Relaxed structures: monolayer GeS on Rh(110)

The learned potential PET-MAD placed the sheet on the contact. DFT then relaxed the sheet and the contact's outer planes.

The sheet on a slab of the contact (Ge20Rh96S20), relaxed in r2SCAN+rVV10:
136
Lattice="-7.065 9.2134 0 -10.5975 -9.2134 0 0 0 25.3805" pbc="T T F"
Rh -10.156 -6.91 7.012
Rh -7.727 -5.758 7.012
Rh -5.299 -4.607 7.012
Rh -11.701 -3.455 7.012
Rh -9.273 -2.303 7.012
Rh -15.675 -1.152 7.012
Rh -6.844 -1.152 7.012
Rh -13.247 0 7.012
Rh -4.416 0 7.012
Rh -10.818 1.152 7.012
Rh -1.987 1.152 7.012
Rh -8.39 2.303 7.012
Rh -5.961 3.455 7.012
Rh -3.532 4.607 7.012
Rh -9.935 5.758 7.012
Rh -7.506 6.91 7.012
Rh -12.143 -5.758 8.197
Rh -9.714 -4.607 8.197
Rh -7.286 -3.455 8.197
Rh -13.688 -2.303 8.197
Rh -4.857 -2.303 8.197
Rh -11.26 -1.152 8.197
Rh -2.429 -1.152 8.197
Rh -8.831 0 8.197
Rh 0 0 8.197
Rh -15.234 1.152 8.197
Rh -6.403 1.152 8.197
Rh -12.805 2.303 8.197
Rh -3.974 2.303 8.197
Rh -10.377 3.455 8.197
Rh -7.948 4.607 8.197
Rh -5.519 5.758 8.197
Rh -10.156 -6.91 9.567
Rh -7.727 -5.758 9.567
Rh -5.299 -4.607 9.567
Rh -11.701 -3.455 9.567
Rh -9.273 -2.303 9.567
Rh -15.675 -1.152 9.567
Rh -6.844 -1.152 9.567
Rh -13.247 0 9.567
Rh -4.416 0 9.567
Rh -10.818 1.152 9.567
Rh -1.987 1.152 9.567
Rh -8.39 2.303 9.567
Rh -5.961 3.455 9.567
Rh -3.532 4.607 9.567
Rh -9.935 5.758 9.567
Rh -7.506 6.91 9.567
Rh -12.143 -5.758 10.936
Rh -9.714 -4.607 10.936
Rh -7.286 -3.455 10.936
Rh -13.688 -2.303 10.936
Rh -4.857 -2.303 10.936
Rh -11.26 -1.152 10.936
Rh -2.429 -1.152 10.936
Rh -8.831 0 10.936
Rh 0 0 10.936
Rh -15.234 1.152 10.936
Rh -6.403 1.152 10.936
Rh -12.805 2.303 10.936
Rh -3.974 2.303 10.936
Rh -10.377 3.455 10.936
Rh -7.948 4.607 10.936
Rh -5.519 5.758 10.936
Rh -9.237 -2.256 12.147
Rh -15.652 -1.134 12.147
Rh -10.144 -6.904 12.204
Rh -7.66 -5.779 12.195
Rh -11.765 -3.538 12.204
Rh -6.802 -1.138 12.203
Rh -13.233 0.004 12.218
Rh -10.835 1.124 12.174
Rh -8.431 2.309 12.171
Rh -5.962 3.484 12.188
Rh -3.545 4.578 12.184
Rh -9.953 5.741 12.177
Rh -7.523 6.867 12.193
Rh -5.298 -4.605 12.269
Rh -4.434 -0.004 12.26
Rh -1.974 1.165 12.251
Rh -6.446 1.222 13.528
Rh -2.402 -1.206 13.605
Rh -8.826 -0.042 13.639
Rh -5.513 5.827 13.578
Rh -7.414 -3.232 13.669
Rh -13.703 -2.256 13.722
Rh -11.25 -1.271 13.691
Rh -15.23 1.117 13.68
Rh -4.099 2.444 13.733
Rh -7.931 4.588 13.701
Rh -7.016 9.058 13.687
Rh -12.722 2.204 13.819
Rh -4.799 -2.422 13.889
Rh -10.311 3.352 13.928
Rh -11.913 -6.056 14.018
Ge -10.235 -3.49 14.013
Rh -9.043 -5.457 14.25
S -15.746 -1.335 14.518
Ge -13.923 -4.506 14.628
S -8.172 2.432 14.558
Ge -10.777 0.917 14.656
Ge -9.837 5.725 14.694
Ge -2.513 1.075 14.807
Ge -10.142 -7.394 15.025
S -8.115 -1.558 15.262
Ge -13.709 0.75 15.435
Ge -6.156 -3.874 15.543
S -12.606 -1.346 15.536
S -1.173 -0.814 15.536
Ge -6.388 -0.008 15.486
Ge -6.48 4.978 15.511
S -11.917 3.485 15.562
S -4.502 -1.075 15.765
S -4.976 3.232 15.779
S -12.136 -4.837 16.023
S -8.188 -4.992 16.265
S -10.248 1.023 17.021
Ge -8.381 2.565 17.023
S -9.884 5.789 17.189
S -10.192 -7.585 17.37
S -2.936 1.319 17.417
Ge -15.362 -1.679 17.567
S -6.709 0.92 17.605
S -6.471 5.834 17.639
S -13.698 1.285 17.698
S -6.315 -3.199 17.773
Ge -8.517 -1.728 17.789
Ge -8.283 7.404 17.794
Ge -11.76 2.67 17.868
Ge -4.445 -1.826 18.003
Ge -4.832 2.518 18.012
Ge -12.054 -6.154 18.061
S -10.275 -3.171 18.062
Ge -11.989 -1.62 18.107
Ge -8.398 -6.259 18.189
S -13.819 -3.105 18.307

The sheet on a slab of the contact (Ge20Rh112S20), relaxed in r2SCAN+rVV10:
152
Lattice="-7.065 9.2134 0 -10.5975 -9.2134 0 0 0 26.925" pbc="T T F"
Rh -12.143 -5.758 7.024
Rh -9.714 -4.607 7.024
Rh -7.286 -3.455 7.024
Rh -13.688 -2.303 7.024
Rh -4.857 -2.303 7.024
Rh -11.26 -1.152 7.024
Rh -2.429 -1.152 7.024
Rh -8.831 0 7.024
Rh 0 0 7.024
Rh -15.234 1.152 7.024
Rh -6.403 1.152 7.024
Rh -12.805 2.303 7.024
Rh -3.974 2.303 7.024
Rh -10.377 3.455 7.024
Rh -7.948 4.607 7.024
Rh -5.519 5.758 7.024
Rh -10.156 -6.91 8.233
Rh -7.727 -5.758 8.233
Rh -5.299 -4.607 8.233
Rh -11.701 -3.455 8.233
Rh -9.273 -2.303 8.233
Rh -15.675 -1.152 8.233
Rh -6.844 -1.152 8.233
Rh -13.247 0 8.233
Rh -4.416 0 8.233
Rh -10.818 1.152 8.233
Rh -1.987 1.152 8.233
Rh -8.39 2.303 8.233
Rh -5.961 3.455 8.233
Rh -3.532 4.607 8.233
Rh -9.935 5.758 8.233
Rh -7.506 6.91 8.233
Rh -12.143 -5.758 9.575
Rh -9.714 -4.607 9.575
Rh -7.286 -3.455 9.575
Rh -13.688 -2.303 9.575
Rh -4.857 -2.303 9.575
Rh -11.26 -1.152 9.575
Rh -2.429 -1.152 9.575
Rh -8.831 0 9.575
Rh 0 0 9.575
Rh -15.234 1.152 9.575
Rh -6.403 1.152 9.575
Rh -12.805 2.303 9.575
Rh -3.974 2.303 9.575
Rh -10.377 3.455 9.575
Rh -7.948 4.607 9.575
Rh -5.519 5.758 9.575
Rh -10.156 -6.91 10.939
Rh -7.727 -5.758 10.939
Rh -5.299 -4.607 10.939
Rh -11.701 -3.455 10.939
Rh -9.273 -2.303 10.939
Rh -15.675 -1.152 10.939
Rh -6.844 -1.152 10.939
Rh -13.247 0 10.939
Rh -4.416 0 10.939
Rh -10.818 1.152 10.939
Rh -1.987 1.152 10.939
Rh -8.39 2.303 10.939
Rh -5.961 3.455 10.939
Rh -3.532 4.607 10.939
Rh -9.935 5.758 10.939
Rh -7.506 6.91 10.939
Rh -12.143 -5.758 12.25
Rh -9.714 -4.607 12.25
Rh -7.286 -3.455 12.25
Rh -13.688 -2.303 12.25
Rh -4.857 -2.303 12.25
Rh -11.26 -1.152 12.25
Rh -2.429 -1.152 12.25
Rh -8.831 0 12.25
Rh 0 0 12.25
Rh -15.234 1.152 12.25
Rh -6.403 1.152 12.25
Rh -12.805 2.303 12.25
Rh -3.974 2.303 12.25
Rh -10.377 3.455 12.25
Rh -7.948 4.607 12.25
Rh -5.519 5.758 12.25
Rh -9.23 -2.229 13.515
Rh -10.836 1.13 13.513
Rh -1.986 1.171 13.523
Rh -8.434 2.291 13.525
Rh -5.939 3.493 13.54
Rh -9.951 5.772 13.545
Rh -10.115 -6.938 13.599
Rh -11.758 -3.46 13.561
Rh -6.793 -1.173 13.567
Rh -15.693 -1.143 13.557
Rh -13.243 -0.014 13.572
Rh -4.402 -0.047 13.613
Rh -12.373 4.59 13.61
Rh -3.519 4.566 13.574
Rh -7.53 6.928 13.603
Rh -7.697 -5.754 13.651
Ge -9.81 -4.297 14.655
Rh -11.216 -1.198 14.91
Rh -6.411 1.236 14.852
Rh -8.775 -0.079 14.978
Rh -15.162 1.109 14.959
Rh -4.001 2.289 14.96
Rh -7.958 4.576 14.982
Rh -5.459 5.811 14.956
Rh -7.473 -3.359 15.103
Rh -0.129 0.006 15.11
Rh -11.977 -5.791 15.227
Rh -4.896 -2.55 15.223
Rh -13.62 -2.341 15.182
Rh -12.704 2.163 15.204
Rh -10.268 3.261 15.316
Rh -2.545 -1.175 15.4
S -8.061 2.484 15.896
Ge -10.695 0.898 16.01
Ge -2.132 1.235 16.036
Ge -9.949 5.596 16.035
Ge -13.793 -4.539 16.139
Rh -9.066 -5.875 16.185
S -15.425 -1.86 16.558
S -8.104 -1.616 16.56
Ge -6.31 -0.092 16.713
Ge -13.606 0.528 16.692
Ge -6.99 5.725 16.732
Ge -9.609 -8.053 16.8
S -12.323 -1.462 16.842
Ge -6.142 -3.982 16.927
S -4.325 -1.09 16.938
S -4.908 3.268 16.851
S -11.875 3.391 16.955
S -7.877 7.816 16.957
S -11.018 -5.29 17.239
S -7.896 -5.352 18.041
S -10.122 0.915 18.348
S -2.487 1.246 18.435
Ge -8.239 2.489 18.38
S -9.923 5.642 18.556
S -13.464 -4.037 18.705
S -6.477 0.932 18.798
Ge -15.127 -2.377 18.933
S -13.42 0.902 19.041
Ge -4.402 2.551 19.018
S -6.509 5.433 18.964
S -9.743 -8.232 19.083
S -6.243 -3.06 19.085
Ge -8.399 -1.646 19.096
Ge -4.296 -1.782 19.241
Ge -11.676 2.479 19.23
Ge -11.464 -6.468 19.315
Ge -12 -2.193 19.343
Ge -8.256 7.157 19.321
S -9.989 -3.269 19.402
Ge -7.997 -6.793 19.879
